Relaxed structures: Pnnm OsP2(010) on Cmcm Ta3N5(001)

4 cells of OsP2(010) on 3 of Ta3N5(001), with [102] along [310]; the film is strained by +0.6% and −0.9% in the plane and −0.1% along its normal. The learned potential PET-MAD placed the film on the substrate, for up to three pairs of terminations. DFT then relaxed up to 6 Å on each side of the interface, with the rest of the substrate held and the rest of the film rigid, and the same atoms of each slab alone.

The interface (75 N, 32 Os, 64 P and 45 Ta atoms), relaxed in r2SCAN+rVV10:
216
Lattice="5.811 5.1202 0 -5.811 5.1202 0 0 0 61.44" pbc="T T F"
N -1.94 2.02 6.856
N 1.934 2.02 6.856
N -0.003 7.14 6.856
Ta -0.003 1.461 7.122
Ta -1.94 6.581 7.122
Ta 1.934 6.581 7.122
N -1.939 4.817 7.579
N 1.935 4.817 7.579
N -0.002 9.937 7.579
Ta -1.938 3.241 8.682
Ta 1.936 3.241 8.682
Ta -0.001 8.361 8.682
N -0.001 2.507 8.791
N -1.938 7.627 8.791
N 1.936 7.627 8.791
N -1.935 4.658 10.19
N 1.939 4.658 10.19
N 0.002 9.778 10.19
N -1.938 1.987 10.593
N 1.937 1.987 10.593
N -0.001 7.107 10.593
Ta 0.002 1.381 10.791
Ta -1.935 6.501 10.791
Ta 1.939 6.501 10.791
Ta -1.937 3.752 12.003
Ta 1.937 3.752 12.003
Ta 0 8.872 12.003
N 0 3.158 12.143
N -1.937 8.278 12.143
N 1.937 8.278 12.143
N 0 0.482 12.611
N -1.937 5.602 12.611
N 1.937 5.602 12.611
Ta 0 2.016 13.955
N -1.937 2.694 13.955
N 1.937 2.694 13.955
Ta -1.937 7.136 13.955
Ta 1.937 7.136 13.955
N 0 7.814 13.955
N 0 0.482 15.299
N -1.937 5.602 15.299
N 1.937 5.602 15.299
N 0 3.158 15.766
N -1.937 8.278 15.766
N 1.937 8.278 15.766
Ta -1.937 3.752 15.906
Ta 1.937 3.752 15.906
Ta 0 8.872 15.906
Ta 0 1.369 17.139
Ta -1.937 6.489 17.139
Ta 1.937 6.489 17.139
N -1.937 1.963 17.279
N 1.937 1.963 17.279
N 0 7.083 17.279
N -1.937 4.639 17.747
N 1.937 4.639 17.747
N 0 9.759 17.747
N 0 2.426 19.091
Ta -1.937 3.104 19.091
Ta 1.937 3.104 19.091
N -1.937 7.547 19.091
N 1.937 7.547 19.091
Ta 0 8.224 19.091
N -1.937 4.639 20.435
N 1.937 4.639 20.435
N 0 9.759 20.435
N -1.937 1.963 20.902
N 1.937 1.963 20.902
N 0 7.083 20.902
Ta 0 1.369 21.042
Ta -1.937 6.489 21.042
Ta 1.937 6.489 21.042
Ta -1.937 3.752 22.275
Ta 1.937 3.752 22.275
Ta 0 8.872 22.275
N 0 3.158 22.415
N -1.937 8.278 22.415
N 1.937 8.278 22.415
N 0 0.482 22.883
N -1.937 5.602 22.883
N 1.937 5.602 22.883
Ta 0 2.016 24.227
N -1.937 2.694 24.227
N 1.937 2.694 24.227
Ta -1.937 7.136 24.227
Ta 1.937 7.136 24.227
N 0 7.814 24.227
N 0 0.482 25.571
N -1.937 5.602 25.571
N 1.937 5.602 25.571
N 0 3.158 26.038
N -1.937 8.278 26.038
N 1.937 8.278 26.038
Ta -1.937 3.752 26.178
Ta 1.937 3.752 26.178
Ta 0 8.872 26.178
Ta 0 1.482 27.369
Ta -1.949 6.539 27.368
Ta 1.949 6.539 27.368
N -1.951 1.97 27.511
N 1.951 1.97 27.511
N 0 7.156 27.504
N -1.969 4.681 28.087
N 1.969 4.681 28.087
N 0 9.933 28.413
N 0 2.572 29.213
N -1.994 7.5 29.323
N 1.994 7.5 29.323
Ta -1.938 3.203 29.4
Ta 1.938 3.203 29.4
Ta 0 8.115 29.433
Ta 0 0.696 30.345
N 0 6.115 30.45
Ta -1.921 6.029 30.728
Ta 1.921 6.029 30.728
N -2.318 4.16 31.026
N 2.318 4.16 31.026
N -1.661 1.49 31.091
N 1.661 1.49 31.091
N 0 9.125 31.066
P -1.474 2.122 32.655
P 1.474 2.122 32.655
P -1.504 7.261 32.734
P 1.504 7.261 32.734
Os -2.805 3.884 33.305
Os 2.806 3.884 33.305
Os 0 9.024 33.256
Os 0 3.835 33.359
P -4.338 5.555 34.045
P 4.338 5.555 34.045
P -1.429 5.604 34.109
P 1.43 5.604 34.109
P -2.907 3.114 35.475
P -0.001 3.082 35.48
P 2.905 3.114 35.475
P 0 8.24 35.459
Os -1.453 1.372 36.221
Os 1.452 1.372 36.221
Os -1.443 6.499 36.248
Os 1.442 6.499 36.248
P -2.903 4.781 36.989
P -0.001 4.777 36.986
P 2.902 4.781 36.988
P -0.001 9.894 36.978
P -1.453 2.212 38.43
P 1.453 2.212 38.43
P -1.453 7.332 38.43
P 1.453 7.332 38.43
Os -2.905 3.937 39.176
Os 0 3.937 39.176
Os 2.906 3.938 39.176
Os 0 9.058 39.176
P -4.358 5.664 39.923
P -1.452 5.664 39.923
P 1.453 5.664 39.923
P 4.359 5.664 39.923
P -2.905 3.103 41.373
P 0 3.103 41.373
P 2.906 3.103 41.373
P 0 8.223 41.373
Os -1.453 1.377 42.12
Os 1.453 1.377 42.12
Os -1.453 6.497 42.12
Os 1.453 6.497 42.12
P -2.906 4.771 42.866
P 0 4.771 42.866
P 2.905 4.771 42.866
P 0 9.892 42.866
P -1.453 2.212 44.317
P 1.453 2.212 44.317
P -1.453 7.332 44.317
P 1.453 7.332 44.317
Os -2.905 3.937 45.063
Os 0 3.937 45.063
Os 2.906 3.938 45.063
Os 0 9.058 45.063
P -4.358 5.664 45.81
P -1.452 5.664 45.81
P 1.453 5.664 45.81
P 4.359 5.664 45.81
P -2.905 3.103 47.26
P 0 3.103 47.26
P 2.906 3.103 47.26
P 0 8.223 47.26
Os -1.453 1.377 48.007
Os 1.453 1.377 48.007
Os -1.453 6.497 48.007
Os 1.453 6.497 48.007
P -2.906 4.771 48.753
P 0 4.771 48.753
P 2.905 4.771 48.753
P 0 9.892 48.753
P -1.45 2.233 50.2
P 1.455 2.233 50.2
P -1.451 7.353 50.2
P 1.455 7.353 50.2
Os -2.905 3.933 50.935
Os 0.001 3.933 50.935
Os 2.906 3.933 50.935
Os 0 9.054 50.935
P -4.357 5.669 51.686
P -1.451 5.669 51.686
P 1.454 5.669 51.686
P 4.36 5.669 51.686
P -2.905 3.056 53.148
P 0 3.056 53.148
P 2.905 3.056 53.148
P 0 8.177 53.148
Os -1.456 1.31 53.778
Os 1.449 1.31 53.778
Os -1.456 6.43 53.778
Os 1.449 6.43 53.778
P -2.906 4.761 54.631
P -0.001 4.761 54.631
P 2.905 4.761 54.631
P -0.001 9.881 54.631

The strained slab of Pnnm OsP2(010) alone (32 Os and 64 P atoms), relaxed in r2SCAN+rVV10:
96
Lattice="5.811 5.1202 0 -5.811 5.1202 0 0 0 35.84" pbc="T T F"
P -1.454 2.291 6.811
P 1.452 2.291 6.811
P -1.454 7.412 6.811
P 1.452 7.412 6.811
Os -2.906 3.96 7.748
Os -0.001 3.96 7.748
Os 2.905 3.961 7.748
Os -0.001 9.081 7.748
P -4.359 5.751 8.342
P -1.454 5.751 8.342
P 1.452 5.751 8.342
P 4.357 5.751 8.342
P -2.906 3.206 9.822
P -0.001 3.206 9.822
P 2.905 3.206 9.822
P 0 8.327 9.822
Os -1.453 1.481 10.568
Os 1.452 1.481 10.568
Os -1.453 6.601 10.568
Os 1.452 6.601 10.568
P -2.906 4.888 11.314
P -0.001 4.888 11.314
P 2.905 4.888 11.314
P 0 10.008 11.314
P -1.453 2.307 12.761
P 1.452 2.307 12.761
P -1.453 7.427 12.761
P 1.452 7.427 12.761
Os -2.906 4.032 13.507
Os 0 4.032 13.507
Os 2.905 4.032 13.507
Os 0 9.152 13.507
P -4.359 5.759 14.253
P -1.453 5.759 14.253
P 1.452 5.759 14.253
P 4.358 5.759 14.253
P -2.906 3.198 15.704
P -0.001 3.198 15.704
P 2.905 3.198 15.704
P -0.001 8.318 15.704
Os -1.453 1.472 16.451
Os 1.452 1.472 16.451
Os -1.453 6.592 16.451
Os 1.452 6.592 16.451
P -2.906 4.866 17.197
P -0.001 4.866 17.197
P 2.905 4.866 17.197
P -0.001 9.986 17.197
P -1.453 2.307 18.648
P 1.452 2.307 18.648
P -1.453 7.427 18.648
P 1.452 7.427 18.648
Os -2.906 4.032 19.394
Os 0 4.032 19.394
Os 2.905 4.032 19.394
Os 0 9.152 19.394
P -4.359 5.759 20.14
P -1.453 5.759 20.14
P 1.452 5.759 20.14
P 4.358 5.759 20.14
P -2.906 3.198 21.591
P -0.001 3.198 21.591
P 2.905 3.198 21.591
P -0.001 8.318 21.591
Os -1.453 1.472 22.338
Os 1.452 1.472 22.338
Os -1.453 6.592 22.338
Os 1.452 6.592 22.338
P -2.906 4.866 23.084
P -0.001 4.866 23.084
P 2.905 4.866 23.084
P -0.001 9.986 23.084
P -1.451 2.328 24.53
P 1.454 2.328 24.53
P -1.451 7.448 24.53
P 1.454 7.448 24.53
Os -2.906 4.028 25.266
Os 0 4.028 25.266
Os 2.905 4.028 25.266
Os 0 9.148 25.266
P -4.357 5.763 26.017
P -1.452 5.763 26.017
P 1.454 5.763 26.017
P 4.359 5.763 26.017
P -2.906 3.151 27.479
P -0.001 3.151 27.479
P 2.905 3.151 27.479
P -0.001 8.271 27.479
Os -1.457 1.405 28.108
Os 1.449 1.405 28.108
Os -1.457 6.525 28.108
Os 1.449 6.525 28.108
P -2.907 4.856 28.962
P -0.002 4.856 28.962
P 2.904 4.856 28.962
P -0.002 9.976 28.962
